Relaxed crystal structures

Sr3Pd2P3 (Cmcm), relaxed in r2SCAN:
{"group": "Cmcm", "cell": {"a": 4.235, "b": 11.069, "c": 15.521}, "sites": [["Sr", "4c", 0, 0.057, 0.25], ["Sr", "8f", 0, 0.3486, 0.0945], ["Pd", "8f", 0, 0.3642, 0.6169], ["P", "4c", 0, 0.7647, 0.25], ["P", "8f", 0, 0.0692, 0.0528]]}

Ca3Pd2P3 (Cmcm), relaxed in r2SCAN:
{"group": "Cmcm", "cell": {"a": 4.141, "b": 10.537, "c": 14.777}, "sites": [["Ca", "4c", 0, 0.0715, 0.25], ["Ca", "8f", 0, 0.3569, 0.0972], ["Pd", "8f", 0, 0.3558, 0.6155], ["P", "4c", 0, 0.7835, 0.25], ["P", "8f", 0, 0.0756, 0.0518]]}

Ca3Pd2AsP2 (Cmcm), relaxed in r2SCAN:
{"group": "Cmcm", "cell": {"a": 4.164, "b": 10.637, "c": 14.931}, "sites": [["Ca", "4c", 0, 0.0738, 0.25], ["Ca", "8f", 0, 0.3556, 0.0949], ["Pd", "8f", 0, 0.3602, 0.6122], ["As", "4c", 0, 0.7875, 0.25], ["P", "8f", 0, 0.0739, 0.0523]]}
